Relaxed structures: amorphous SiO2/HfO2 with an oxide layer of 75% Be and 25% Dy

Each slab has the added oxide between SiO2 below and HfO2 above. Learned potentials melted, quenched and relaxed it. DFT then relaxed only its middle, for up to 12 steps.

A slab (Be6Dy2Hf24O105Si24), relaxed in r2SCAN:
161
Lattice="10.5 0 0 0 10.5 0 0 0 28" pbc="T T F"
O 6.786 10.088 5.211
O 1.712 0.873 5.34
O 9.535 0.22 5.416
O 4.285 0.281 5.404
O 4.627 8.132 5.47
O 4.343 5.45 5.718
O 7.779 2.079 5.77
O 3.583 2.873 5.763
O 2.183 6.984 5.786
Si 5.308 9.598 5.822
Si 8.001 0.454 5.949
Si 3.167 1.306 5.972
O 9.868 6.897 6.095
Si 0.483 0.132 6.151
Si 3.774 6.914 6.182
O 8.024 4.979 6.362
O 0.832 9.074 6.424
Si 4.42 4.039 6.546
Si 0.841 7.464 6.574
Si 7.532 3.424 6.694
O 5.934 3.531 6.753
Si 8.569 6.41 6.985
O 7.524 7.674 7.227
O 5.565 9.463 7.419
O 7.997 10.326 7.478
O 0.487 0.898 7.598
O 3.092 1.121 7.577
O 3.866 6.94 7.827
O 8.294 2.97 8.046
Si 7.041 9.083 7.98
O 3.903 4.361 8.06
O 1.005 6.893 8.098
Si 1.804 0.98 8.543
O 9.058 6.115 8.495
Si 3.947 5.738 8.933
Si 10.303 6.852 9.194
O 1.976 10.098 9.349
O 5.508 5.913 9.44
O 9.861 8.388 9.493
O 1.802 2.221 9.585
Si 7.927 2.775 9.635
O 7.279 9.091 9.6
O 6.868 1.669 10.102
O 7.464 4.252 10.164
O 3.088 5.61 10.307
O 9.393 2.626 10.352
Si 8.704 9.004 10.415
O 4.405 9.325 10.37
Si 6.222 5.111 10.639
O 0.038 6.045 10.56
Si 2.898 9.754 10.638
O 9.196 10.382 11.102
Si 2.17 2.07 11.162
Dy 5.57 0.326 11.298
O 3.224 0.832 11.301
O 5.091 4.181 11.333
O 1.994 8.887 11.593
Si 3.61 4.777 11.658
O 8.442 8.052 11.682
Si 10.001 2.623 11.821
O 2.713 3.437 11.773
O 6.712 6.144 11.775
O 0.804 1.682 11.943
Si 0.022 5.687 12.12
O 10.475 4.085 12.315
Si 8.76 0.196 12.641
Si 7.82 6.907 12.596
Be 1.928 7.995 12.744
O 7.213 10.267 12.745
O 8.864 1.893 12.825
O 1.172 6.578 12.8
O 3.614 5.655 12.991
O 9.167 6.044 12.992
O 4.814 10.189 13.439
O 9.69 10.104 13.795
O 7.38 7.216 14.09
O 2.554 8.217 14.15
Be 6.246 10.272 14.063
Hf 2.379 6.085 14.546
O 3.11 1.437 14.595
O 2.148 3.977 14.619
O 7.728 4.341 14.772
O 6.757 1.093 14.889
Hf 3.443 9.991 14.877
Hf 8.213 2.452 14.974
Si 3.269 2.919 15.166
O 4.705 3.599 15.155
O 0.467 5.616 15.194
O 10.158 2.411 15.299
Hf 8.986 6.03 15.324
Be 6.84 7.821 15.375
O 6.328 9.23 15.41
Hf 10.156 9.704 15.692
O 9.578 7.887 15.792
O 1.589 10.115 15.96
Be 6.97 0.025 16.09
Hf 0.647 3.767 16.246
O 8.554 0.13 16.43
O 3.1 6.464 16.37
Dy 6.098 4.387 16.477
O 7.141 6.667 16.476
O 2.62 2.955 16.723
O 7.584 2.748 16.919
O 9.365 4.795 16.888
O 3.891 10.027 16.877
O 6.395 0.178 17.608
Be 5.22 9.607 17.586
Be 6.551 1.769 17.879
O 0.004 10.006 17.948
O 5.309 2.737 17.98
Hf 2.065 10.224 17.977
O 0.203 2.979 18.057
O 5.157 5.57 18.146
O 5.175 8.152 18.186
Hf 3.51 6.782 18.276
Hf 3.506 3.187 18.547
Hf 8.886 3.476 18.454
Hf 6.733 6.854 18.457
Hf 8.59 10.275 18.477
O 2.621 5.02 18.926
O 2.415 8.485 18.854
O 7.806 8.527 18.938
O 2.559 1.454 18.955
O 7.884 1.639 19.003
O 7.679 5.075 18.96
O 3.806 3.304 20.626
O 9.057 3.3 20.622
O 3.807 6.803 20.625
O 9.056 6.799 20.623
O 3.806 10.301 20.625
O 9.055 10.299 20.623
O 1.278 3.3 20.821
O 6.529 3.299 20.82
O 1.278 6.802 20.82
O 6.527 6.799 20.818
O 1.278 10.302 20.821
O 6.527 10.3 20.818
Hf 7.64 1.55 21.105
Hf 2.39 1.551 21.109
Hf 7.641 5.05 21.105
Hf 2.391 5.053 21.109
Hf 2.392 8.552 21.108
Hf 7.64 8.55 21.106
Hf 5.055 3.3 22.21
Hf 10.303 3.299 22.209
Hf 5.054 6.799 22.209
Hf 10.303 6.799 22.208
Hf 5.055 10.299 22.21
Hf 10.305 10.299 22.209
O 0.949 1.549 22.633
O 6.199 1.549 22.631
O 3.757 1.553 22.583
O 9.006 1.552 22.58
O 0.948 5.05 22.631
O 6.199 5.049 22.631
O 3.757 5.056 22.585
O 9.007 5.051 22.581
O 6.2 8.549 22.629
O 0.949 8.55 22.633
O 3.757 8.553 22.584
O 9.007 8.55 22.581

A slab (Be6Dy2Hf24O105Si24), relaxed in r2SCAN:
161
Lattice="10.5 0 0 0 10.5 0 0 0 28" pbc="T T F"
O 10.209 9.089 5.317
O 7.659 10.104 5.308
O 9.969 1.146 5.405
O 5.818 1.536 5.422
O 5.078 9.391 5.382
O 4.571 6.675 5.498
O 2.568 8.235 5.517
O 1.618 2.688 5.668
Si 9.177 10.267 5.838
Si 6.171 0 5.883
O 4.926 4.071 5.869
O 2.42 5.132 5.909
Si 4.148 8.184 5.972
Si 1.2 8.951 6.031
O 1.77 10.483 6.043
O 7.561 3.459 6.057
Si 0.911 1.338 6.174
Si 6.017 2.934 6.261
Si 4.015 5.354 6.286
Si 1.333 4.062 6.502
O 10.188 4.301 6.509
Si 8.727 3.839 7.146
O 0.701 8.116 7.336
O 6.209 0.022 7.513
O 9.097 10.41 7.478
O 4.386 8.223 7.594
O 0.667 1.459 7.773
O 5.759 2.565 7.832
O 4.184 5.686 7.895
O 1.819 3.884 8.024
O 8.077 5.046 8.007
O 8.884 2.545 8.119
Si 9.695 1.157 8.364
Si 5.887 1.155 8.623
Si 4.749 7.035 8.655
O 6.361 6.863 8.865
Si 0.97 7.788 8.87
O 1.141 6.216 9.088
O 4.302 1.048 9.181
Si 7.399 5.664 9.301
Si 1.533 4.632 9.487
O 2.147 8.724 9.498
O 10.19 8.389 9.687
O 6.792 0.815 9.908
O 9.857 0.818 9.915
O 0.322 3.762 10.089
O 8.684 6.222 10.142
O 4.136 7.316 10.125
O 6.648 4.622 10.238
Si 3.525 0.896 10.559
O 2.655 4.797 10.636
O 1.938 1.138 10.695
Si 3.096 8.398 10.758
Si 9.679 8.774 11.137
O 8.112 9.261 11.107
O 3.792 9.851 11.113
Si 0.384 0.943 11.162
Si 7.265 0.19 11.337
Be 10.404 3.612 11.512
Be 6.414 4.905 11.676
Si 9.002 6.008 11.711
O 4.406 1.579 11.781
O 0.074 9.96 11.863
O 7.993 1.321 12.132
O 9.595 7.486 12.137
O 2.458 7.859 12.12
O 10.423 2.126 12.188
O 6.108 9.902 12.211
O 5.153 4.238 12.256
O 9.868 4.815 12.274
Dy 3.426 5.759 12.429
O 7.468 5.974 12.367
Be 4.651 10.313 12.532
O 5.095 7.185 12.592
Hf 6.813 7.919 12.828
Si 4.624 2.845 12.858
Be 9.087 1.649 13.114
O 3.219 3.104 13.591
O 3.919 10.126 13.826
O 5.709 2.198 13.906
O 8.137 8.933 14.143
Hf 2.501 8.741 14.323
O 1.363 10.489 14.282
O 9.138 1.125 14.521
O 2.835 6.6 14.539
O 0.537 7.996 14.55
Hf 9.982 9.816 14.684
O 5.943 4.526 14.846
O 6.504 7.322 14.841
Dy 2.908 1.409 15.032
Si 5.953 2.951 15.357
Be 7.237 8.672 15.368
O 9.724 4.798 15.502
Hf 0.573 6.203 15.512
Si 6.133 5.939 15.621
Be 3.366 6.078 15.93
O 4.705 2.41 16.234
O 7.337 2.658 16.158
O 2.789 9.264 16.234
O 4.798 6.152 16.498
O 6.915 9.653 16.462
O 2.146 5.502 16.64
O 9.71 9.964 16.561
O 7.287 5.675 16.715
Hf 8.27 0.785 16.857
O 2.219 2.277 16.899
Hf 8.762 4.123 17.148
O -0.001 6.824 17.217
O 9.601 2.193 17.428
Hf 3.944 2.408 18.218
O 4.634 8.244 18.23
Hf 3.06 9.404 18.195
O 4.63 0.41 18.283
O 10.371 4.341 18.329
Hf 0.867 2.472 18.411
O 4.929 4.088 18.442
Hf 1.251 5.892 18.439
Hf 6.245 9.354 18.421
Hf 6.083 5.715 18.486
O 7.597 0.476 18.692
O 7.589 4.418 18.83
O 2.156 0.794 18.901
O 2.293 3.918 18.916
O 7.156 7.592 18.867
O 2.167 7.655 18.887
O 0.919 2.389 20.526
O 6.169 2.391 20.53
O 0.924 5.892 20.528
O 6.172 5.89 20.529
O 0.921 9.394 20.529
O 6.172 9.393 20.53
O 3.447 2.391 20.728
O 8.698 2.39 20.725
O 3.451 5.889 20.727
O 8.7 5.89 20.723
O 3.45 9.391 20.726
O 8.699 9.391 20.733
Hf 2.336 0.64 21.011
Hf 7.587 0.64 21.015
Hf 2.337 4.14 21.013
Hf 7.586 4.14 21.012
Hf 2.338 7.64 21.012
Hf 7.588 7.64 21.014
Hf 4.922 2.39 22.117
Hf 10.173 2.389 22.113
Hf 4.924 5.889 22.116
Hf 10.173 5.889 22.114
Hf 4.924 9.39 22.115
Hf 10.176 9.389 22.117
O 0.972 0.641 22.486
O 3.779 0.641 22.539
O 6.22 0.642 22.488
O 9.03 0.642 22.541
O 0.969 4.14 22.483
O 3.777 4.141 22.541
O 6.219 4.139 22.486
O 9.028 4.14 22.536
O 0.971 7.642 22.485
O 3.78 7.641 22.538
O 6.221 7.638 22.486
O 9.03 7.637 22.54

A slab (Be6Dy2Hf24O105Si24), relaxed in r2SCAN:
161
Lattice="10.5 0 0 0 10.5 0 0 0 28" pbc="T T F"
O 7.376 3.233 5.042
O 6.539 0.26 5.45
Si 7.037 1.801 5.827
O 9.09 5.178 5.942
O 6.461 5.6 5.996
Si 7.638 4.477 6.083
O 8.537 1.467 6.355
O 10.352 9.984 6.411
O 4.227 7.091 6.455
O 6.605 8.215 6.514
O 0.634 2.072 6.635
O 5.668 2.308 6.567
O 10.481 7.232 6.67
Si 6.073 9.755 6.666
Si 5.798 6.813 6.825
O 4.453 9.65 6.803
Si 9.944 0.983 6.941
O 2.06 8.692 6.937
O 3.15 3.108 7.032
O 0.946 4.693 7.043
Si 10.15 5.696 7.067
Si 0.469 8.68 7.187
Si 3.575 8.362 7.273
Si 1.544 3.213 7.373
O 7.687 3.846 7.581
Si 4.573 2.698 7.692
O 6.627 10.364 8.082
O 5.784 6.479 8.432
O 9.738 0.863 8.542
O 4.537 1.378 8.648
O 5.279 3.87 8.607
O 9.519 5.755 8.56
O 0.088 8.867 8.769
O 3.736 7.984 8.862
O 1.504 2.949 8.96
Si 6.876 3.673 8.965
Si 5.978 0.838 9.214
O 6.984 2.109 9.438
Si 0.083 10.32 9.488
Si 4.835 7.017 9.629
O 1.514 0.542 9.691
Si 8.818 5.648 10.002
O 7.541 4.628 10.055
Si 1.538 2.049 10.3
O 4.291 5.702 10.413
O 5.541 0.264 10.646
O 8.273 6.966 10.726
O 5.754 7.8 10.71
O 10.026 5.064 10.842
O 10.14 10.142 10.998
O 7.732 9.401 11.18
O 0.382 2.651 11.283
O 2.76 1.963 11.355
Si 7.188 7.913 11.466
Si 10.358 4.015 11.989
Si 4.218 5.467 12.024
Si 8.874 10.223 11.969
Si 5.045 0.028 12.148
O 3.936 9.439 12.331
O 8.565 1.196 12.39
O 3.761 3.986 12.467
O 3.245 6.584 12.55
Si 3.317 2.497 12.766
O 0.976 4.849 12.828
O 5.688 5.487 12.783
Be 8.177 2.545 12.852
O 4.567 1.454 12.984
O 9.12 3.742 12.958
O 7.039 7.709 13.09
O 6.303 10.406 13.164
O 6.725 2.86 13.276
O 9.284 9.325 13.285
Be 6.597 4.357 13.389
Be 6.125 1.488 13.746
Be 6.255 6.574 13.87
O 1.066 7.557 13.941
Dy 3.36 8.155 13.856
Si 0.992 5.926 14.017
O 2.518 2.471 14.223
O 7.363 5.242 14.456
O 2.121 10.029 14.563
Hf 0.139 9.313 14.736
O 2.334 5.547 14.84
Dy 7.389 9.421 14.806
O 10.105 5.609 14.913
O 5.224 7.253 14.965
O 6.445 1.073 15.232
Si 8.712 4.774 15.218
O 9.267 0.253 15.348
O 8.917 3.216 15.622
Hf 2.577 0.98 15.831
O 9.561 8.085 15.813
Hf 2.664 3.999 15.981
O 4.128 2.517 16.239
Be 4.694 6.745 16.308
O 1.225 2.521 16.525
Hf 9.688 1.689 16.641
O 0.917 0.006 16.743
O 4.242 5.259 16.68
O 4.205 0.061 16.78
O 8.451 5.441 16.779
Hf 5.833 1.46 16.965
O 1.09 5.153 17.063
O 6.771 9.122 17.051
Hf 10.12 6.757 17.205
O 7.898 1.131 17.462
O 4.075 7.681 17.484
O 1.432 7.715 17.709
O 6.241 3.241 17.988
Be 2.753 6.953 18.005
O 9.601 3.071 18.33
O 2.84 3.358 18.361
O 9.505 8.374 18.387
Hf 4.493 9.442 18.385
Hf 7.989 9.849 18.412
Hf 4.557 4.44 18.479
Hf 7.95 4.371 18.457
Hf 0.811 9.515 18.494
Hf 0.906 3.955 18.564
O 6.037 0.233 18.938
O 9.835 0.363 18.941
O 2.732 10.243 18.939
O 6.295 5.565 18.997
O 9.765 5.576 18.982
O 2.908 5.831 19.03
O 0.995 4.372 20.609
O 4.489 4.373 20.608
O 7.992 4.377 20.603
O 0.989 9.623 20.606
O 4.498 9.624 20.604
O 7.988 9.625 20.606
O 0.991 1.648 20.806
O 4.494 1.648 20.799
O 7.992 1.653 20.79
O 0.994 6.898 20.801
O 4.492 6.9 20.797
O 7.991 6.901 20.799
Hf 2.741 0.535 21.089
Hf 6.244 0.533 21.088
Hf 9.739 0.535 21.09
Hf 2.743 5.783 21.093
Hf 6.241 5.785 21.088
Hf 9.742 5.786 21.089
Hf 0.992 3.121 22.193
Hf 4.494 3.118 22.19
Hf 7.992 3.119 22.185
Hf 0.992 8.369 22.189
Hf 4.493 8.369 22.188
Hf 7.991 8.37 22.19
O 2.744 1.97 22.616
O 6.246 1.968 22.613
O 9.737 1.971 22.616
O 2.741 4.411 22.567
O 6.24 4.41 22.559
O 9.74 4.413 22.56
O 2.744 7.221 22.617
O 6.24 7.219 22.616
O 9.742 7.221 22.615
O 2.742 9.662 22.558
O 6.241 9.662 22.564
O 9.737 9.662 22.561

A slab (Be6Dy2Hf24O105Si24), relaxed in r2SCAN:
161
Lattice="10.5 0 0 0 10.5 0 0 0 28" pbc="T T F"
O 6.931 1.698 5.154
O 6.355 4.455 5.383
O 7.755 9.486 5.378
O 8.863 3.273 5.502
O 6.727 7.056 5.653
O 9.401 7.14 5.74
Si 7.271 3.165 5.797
Si 6.895 0.259 5.955
O 0.881 2.665 5.99
Si 8.002 7.991 6.039
O 5.298 10.439 5.957
O 4.234 6.1 6.068
Si 5.842 5.8 6.198
O 1.516 6.285 6.206
O 3.029 1.208 6.575
Si 10.006 3.238 6.64
O 3.01 3.944 6.598
Si 10.464 6.344 6.747
Si 2.876 5.554 6.791
Si 2.219 2.569 6.909
O 10.113 4.796 7.085
Si 4.367 0.51 7.161
O 7.133 3.147 7.41
O 7.339 0.576 7.514
O 8.03 8.326 7.624
O 6.109 5.636 7.785
O 9.803 2.257 7.958
O 5.075 1.674 8.063
O 4.183 9.731 8.123
O 10.271 7.116 8.171
Si 6.678 1.872 8.281
O 2.779 5.827 8.391
O 1.797 2.549 8.489
Si 8.895 7.682 8.829
Si 0.33 2.418 9.173
Si 6.708 5.833 9.267
O 8.266 6.248 9.266
O 2.481 8.131 9.433
Si 3.467 9.415 9.566
O 7.135 2.046 9.798
Si 2.688 6.569 9.826
O 6.077 7.193 9.862
O 10.498 3.768 9.978
O 9.018 8.791 9.978
O 0.174 1.111 10.095
O 2.55 0.094 10.197
O 6.419 4.549 10.182
O 1.503 5.857 10.653
O 4.589 9.113 10.69
Si 6.679 3.124 10.95
O 3.889 6.571 10.949
Si 1.212 0.332 11.059
Si 0.35 4.848 11.102
Si 5.142 7.635 11.087
O 5.293 2.583 11.55
Si 9.357 9.203 11.484
O 0.469 9.451 11.549
O 9.621 5.667 11.657
O 8.678 0.055 12.102
O 7.824 3.294 12.066
O 1.486 1.345 12.285
O 0.77 3.907 12.423
O 5.923 7.732 12.48
O 8.641 8.051 12.466
Be 9.048 6.553 12.691
Be 4.618 2.42 12.813
Be 7.102 8.444 13.044
Si 1.582 2.671 13.179
O 3.172 3.011 13.309
Dy 9.124 3.534 13.637
Si 8.614 0.039 13.752
O 2.074 9.719 13.928
O 8.92 5.869 14.071
O 7.214 9.668 14.071
O 5.295 2.49 14.278
O 8.114 1.475 14.371
Be 4.146 3.559 14.425
Be 0.741 9.161 14.412
O 9.914 9.887 14.351
O 0.696 2.635 14.531
O 4.474 10.441 14.796
Si 3.2 9.482 14.999
Hf 6.171 0.829 15.131
O 3.946 4.782 15.239
O 3.799 7.94 15.223
O 1.04 7.944 15.394
O 0.633 5.429 15.497
Si 9.529 5.826 15.579
Hf 2.529 6.249 15.564
O 8.982 4.289 15.983
O 9.09 7.004 16.562
O 2.713 9.738 16.629
Dy 0.746 3.281 16.776
O 6.255 9.834 16.833
O 6.294 1.926 16.864
O 2.793 2.167 16.92
O 6.137 7.281 17.013
O 2.446 4.697 17.094
O 9.434 2.006 17.171
O 6.117 4.452 17.225
O 9.663 9.52 17.217
O 2.702 7.175 17.334
Hf 0.948 8.595 17.35
Hf 4.235 3.664 17.373
Hf 4.523 8.519 17.35
Hf 7.871 8.502 17.418
Hf 7.839 3.384 17.478
Hf 2.685 0.936 18.491
Hf 6.173 0.725 18.578
Hf 9.716 0.656 18.586
O 0.35 4.876 18.618
Hf 6.163 6.012 18.612
O 1.092 10.172 18.611
O 4.381 10.181 18.584
O 8.113 4.902 18.77
O 4.21 5.019 18.814
Hf 2.142 5.798 18.769
O 7.865 10.136 18.787
O 0.937 2.121 18.983
O 4.434 2.248 18.97
O 0.915 7.463 19.036
O 7.735 2.168 19.094
O 4.614 7.536 19.061
O 7.706 7.471 19.066
Be 9.534 5.329 19.308
O 2.62 1 20.698
O 6.123 1 20.698
O 9.618 0.994 20.695
O 2.615 6.249 20.696
O 9.624 6.244 20.694
O 6.121 6.251 20.693
O 2.621 3.525 20.887
O 6.12 3.526 20.884
O 9.62 3.52 20.89
O 2.621 8.775 20.887
O 6.12 8.777 20.885
O 9.622 8.771 20.887
Hf 0.871 2.406 21.179
Hf 4.37 2.409 21.179
Hf 7.869 2.407 21.18
Hf 0.87 7.655 21.18
Hf 4.369 7.661 21.177
Hf 7.87 7.658 21.175
Hf 2.62 4.993 22.278
Hf 6.121 4.994 22.275
Hf 9.621 4.992 22.279
Hf 2.621 10.242 22.28
Hf 6.121 10.243 22.278
Hf 9.62 10.24 22.278
O 4.371 1.034 22.65
O 4.369 6.285 22.646
O 7.87 6.285 22.646
O 0.868 1.032 22.65
O 7.871 1.034 22.654
O 0.872 3.841 22.705
O 4.371 3.844 22.704
O 7.867 3.844 22.705
O 0.868 6.282 22.655
O 0.871 9.091 22.706
O 4.372 9.092 22.706
O 7.869 9.092 22.702

A slab (Be6Dy2Hf24O105Si24), relaxed in r2SCAN:
161
Lattice="10.5 0 0 0 10.5 0 0 0 28" pbc="T T F"
O 0.493 5.216 5.139
O 2.573 7.153 5.326
O 10.473 7.84 5.581
O 10.097 2.412 5.742
Si 1.056 6.641 5.764
O 5.292 7.533 5.846
O 3.752 9.564 5.878
O 7.954 8.522 5.992
Si 0.107 3.94 6.13
O 7.368 5.939 6.206
Si 3.743 7.962 6.178
O 5.491 1.182 6.345
Si 6.806 7.455 6.462
Si 9.496 8.738 6.534
O 10.063 10.273 6.469
O 2.925 1.389 6.617
Si 4.159 0.345 6.771
O 1.523 3.655 6.835
O 8.011 1.134 6.878
Si 9.605 1.288 6.85
O 6.892 3.44 6.999
O 9.396 4.462 7.068
Si 7.82 4.749 7.232
Si 6.64 1.864 7.276
O 1.114 6.364 7.356
Si 2.595 2.684 7.508
O 3.295 7.754 7.743
O 3.906 3.559 7.827
O 6.683 7.696 8.073
O 9.544 8.254 8.095
O 10.08 1.79 8.344
O 5.128 5.672 8.295
O 4.412 10.347 8.307
Si 2.109 6.927 8.488
O 6.284 1.548 8.841
O 7.615 5.301 8.75
O 2.072 2.208 8.944
Si 4.027 4.717 8.948
Si 6.416 6.373 8.958
O 2.726 5.625 9.194
Si 5.291 0.475 9.471
Si 0.553 2.353 9.51
Si 10.265 8.368 9.536
O 1.222 7.658 9.586
O 0.131 9.857 9.968
O 0.203 3.842 10.073
O 6.147 9.919 10.332
O 4.307 4.017 10.405
O 4.235 1.116 10.462
O 6.144 6.811 10.503
O 9.295 7.711 10.66
O 0.505 1.575 10.899
Si 0.638 0.053 11.355
Si 0.562 4.219 11.634
O 2.229 10.335 11.721
O 2.143 4.404 11.825
Si 3.555 0.742 11.865
Si 3.636 3.774 11.912
O 10.382 5.658 11.915
Si 6.263 10.137 11.931
Si 9.369 6.871 12.028
Si 6.498 7.153 12.046
O 7.085 0.874 12.45
O 7.87 6.349 12.388
O 6.829 8.71 12.44
O 3.374 2.22 12.451
O 10.24 10.126 12.571
O 4.694 10.229 12.598
O 10.453 3.217 12.75
O 4.567 4.426 13.006
O 5.285 6.909 13.094
O 9.909 7.665 13.381
Be 10.288 9.204 13.727
Be 5.129 5.521 13.807
Si 10.393 3.119 14.369
Dy 7.385 1.355 14.46
Dy 4.758 8.668 14.525
O 9.516 1.781 14.839
O 9.555 4.461 14.794
O 1.34 2.889 15.028
Hf 9.977 6.39 15.041
O 2.912 9.505 15.046
O 5.76 2.638 15.079
O 0.048 9.655 15.162
O 6.307 10.058 15.159
O 5.664 5.485 15.258
O 1.387 6.076 15.253
Be 10.005 0.513 15.748
Be 5.732 4.031 15.716
O 8.132 6.868 15.671
Be 5.005 1.719 16.038
O 3.579 1.525 16.524
Hf 1.687 9.341 16.485
O 5.446 8.032 16.707
O 8.584 0.218 16.823
O 0.649 0.869 16.939
Hf 1.885 2.697 16.925
O 3.116 4.395 16.881
Hf 6.77 6.318 16.943
O 0.16 7.56 16.857
O 2.789 7.682 16.966
Hf 6.756 9.736 17.121
O 5.969 1.208 17.233
O 6.108 4.106 17.241
O 0.458 4.258 17.175
Hf 1.734 5.948 17.228
Be 6.686 2.686 17.963
O 7.736 8.229 17.975
O 8.389 5.752 18.12
O 3.01 9.822 18.199
O 8.275 2.603 18.257
Hf 9.701 0.91 18.444
Hf 4.15 7.888 18.448
Hf 4.201 0.963 18.5
Hf 4.317 4.378 18.532
Hf 9.531 7.65 18.511
Hf 9.547 4.209 18.561
O 3.052 2.631 18.757
O 3.123 6.075 18.817
O 5.594 6.237 18.817
O 10.421 9.53 18.909
O 5.538 9.653 18.893
O 0.312 2.503 19.003
O 0.322 6.056 19.015
O 5.588 2.651 19.108
O 4.363 0.843 20.639
O 9.614 0.841 20.635
O 4.363 4.347 20.641
O 9.615 4.342 20.631
O 4.363 7.843 20.642
O 9.612 7.841 20.632
O 1.643 0.84 20.838
O 6.893 0.84 20.825
O 1.645 4.339 20.835
O 6.894 4.34 20.826
O 1.644 7.842 20.837
O 6.89 7.838 20.833
Hf 0.531 2.59 21.12
Hf 5.778 2.589 21.116
Hf 0.531 6.09 21.117
Hf 5.776 6.088 21.124
Hf 0.53 9.589 21.12
Hf 5.778 9.59 21.119
Hf 3.117 0.84 22.227
Hf 8.364 0.838 22.217
Hf 3.116 4.34 22.228
Hf 8.366 4.337 22.216
Hf 3.116 7.84 22.229
Hf 8.367 7.836 22.218
O 4.413 2.593 22.593
O 7.22 2.587 22.64
O 9.662 2.592 22.591
O 1.97 6.09 22.648
O 4.413 6.091 22.603
O 7.221 6.086 22.646
O 9.662 6.087 22.588
O 4.415 9.592 22.597
O 7.222 9.591 22.641
O 9.663 9.586 22.591
O 1.971 2.59 22.652
O 1.972 9.591 22.651

A slab (Be6Dy2Hf24O105Si24), relaxed in r2SCAN:
161
Lattice="10.5 0 0 0 10.5 0 0 0 28" pbc="T T F"
O 1.396 0.926 5.212
O 4.021 1.155 5.253
O 2.792 8.955 5.259
O 6.609 2.054 5.407
O 0.823 3.657 5.517
Si 2.76 0.124 5.672
O 9.337 1.757 5.659
O 4.261 6.503 5.709
O 4.731 3.863 5.782
Si 0.438 2.083 5.902
Si 5.057 2.26 5.94
O 1.676 6.366 6.106
Si 2.963 7.455 6.089
O 9.622 5.495 6.318
Si 7.914 2.068 6.412
Si 0.707 5.04 6.456
Si 5.08 5.308 6.507
O 6.716 5.609 6.52
O 8.079 3.522 7.116
Si 8.201 5.135 7.089
O 2.84 0.066 7.291
O 0.707 1.94 7.484
O 7.493 1.018 7.603
O 5.08 1.998 7.553
O 3.342 8.028 7.566
O 5.368 9.921 7.866
O 1.086 4.467 7.968
O 4.499 5.243 8.036
Si 3.788 9.513 8.06
Si 6.01 0.874 8.282
O 8.447 5.785 8.546
Si 0.792 3.009 8.687
O 9.934 2.914 9.542
Si 4.908 5.896 9.475
O 3.535 9.76 9.624
O 1.974 2.519 9.671
O 5.442 7.456 9.7
O 5.729 1.14 9.876
O 6.227 5.025 9.855
Si 7.737 5.598 9.996
O 7.177 9.601 10.327
O 3.593 5.662 10.385
Dy 2.953 0.977 10.671
O 7.781 7.042 10.723
Si 6.576 8.132 10.711
O 7.935 1.808 10.764
Si 9.027 2.961 10.837
Si 6.89 0.599 10.938
O 8.476 4.48 10.881
O 1.726 9.489 11.444
O 1.305 6.34 11.674
Si 2.884 6.008 11.785
O 9.659 0.177 11.86
Be 2.985 8.855 12.143
O 5.966 8.328 12.215
Si 0.361 9.713 12.307
O 6.314 0.516 12.425
O 9.729 2.93 12.356
O 3.565 7.386 12.403
O 5.621 5.706 12.595
O 10.307 8.249 12.734
O 2.8 2.031 12.796
O 2.966 4.725 12.771
Be 5.173 7.144 12.933
O 9.683 5.686 13.043
Si 0.389 6.767 12.965
O 3.615 9.999 13.028
Be 9.925 1.111 13.115
O 7.564 4.004 13.413
Si 9.193 4.185 13.372
O 0.886 0.267 13.484
Si 6.046 4.532 13.549
O 4.971 3.243 13.631
Si 3.266 3.37 13.571
Be 2.413 0.68 13.671
Hf 5.462 9.829 13.748
O 1.361 6.824 14.28
O 9.081 1.169 14.444
O 5.43 7.65 14.582
O 9.837 3.817 14.786
O 2.825 3.494 15.134
O 5.819 4.995 15.101
O 5.725 0.56 15.215
O 2.751 0.833 15.153
Be 8.703 10.422 15.295
O 9.058 8.98 15.458
Si 5.625 6.487 15.737
Dy 5.126 2.526 15.927
Hf 9.236 2.422 16.043
Hf 2.149 6.968 16.067
Be 1.624 3.713 16.237
Si 2.464 0.008 16.451
O 7.5 3.359 16.541
O 4.165 6.311 16.494
O 3.006 8.94 16.451
O 8.458 0.549 16.737
O 1.435 5.19 16.781
O 6.828 6.557 16.812
O 0.566 2.655 16.902
O 0.544 7.552 17.035
O 0.917 10.491 17.079
Hf 9.587 8.942 17.315
O 3.683 0.63 17.431
O 4.114 3.571 17.73
O 7.503 8.948 17.924
O 6.179 2.053 18.444
O 2.636 7.177 18.365
Hf 7.557 3.639 18.487
Hf 3.972 5.582 18.524
Hf 0.492 6.046 18.539
Hf 3.839 8.916 18.482
Hf 7.45 0.392 18.552
Hf 0.416 1.322 18.629
O 8.955 2.159 18.597
O 9.28 7.322 18.649
Hf 7.211 7.123 18.676
O 5.205 7.409 18.835
Hf 3.977 1.927 18.915
O 9.237 4.794 18.995
O 5.989 4.891 19.099
O 9.436 10.201 19.091
O 2.089 2.163 19.154
O 2.176 4.899 19.219
O 2.315 9.855 19.231
O 5.542 10.104 19.153
O 0.486 0.847 20.747
O 3.996 0.847 20.749
O 7.486 0.848 20.75
O 0.491 6.098 20.746
O 3.994 6.096 20.748
O 7.488 6.098 20.748
O 0.491 3.567 20.936
O 3.993 3.566 20.938
O 7.495 3.567 20.94
O 0.486 8.818 20.95
O 3.99 8.818 20.947
O 7.484 8.816 20.948
Hf 2.242 4.681 21.224
Hf 5.743 4.684 21.224
Hf 9.242 4.682 21.226
Hf 2.238 9.929 21.231
Hf 5.738 9.934 21.236
Hf 9.235 9.93 21.233
Hf 0.489 2.095 22.33
Hf 3.99 2.095 22.331
Hf 7.49 2.096 22.333
Hf 0.487 7.341 22.336
Hf 3.989 7.342 22.336
Hf 7.485 7.342 22.337
O 2.238 0.795 22.703
O 5.739 0.799 22.712
O 9.236 0.796 22.706
O 2.239 3.237 22.749
O 2.238 6.042 22.702
O 5.739 6.044 22.706
O 9.239 6.044 22.704
O 5.741 3.242 22.751
O 9.243 3.24 22.755
O 2.238 8.485 22.759
O 5.735 8.489 22.765
O 9.234 8.486 22.76
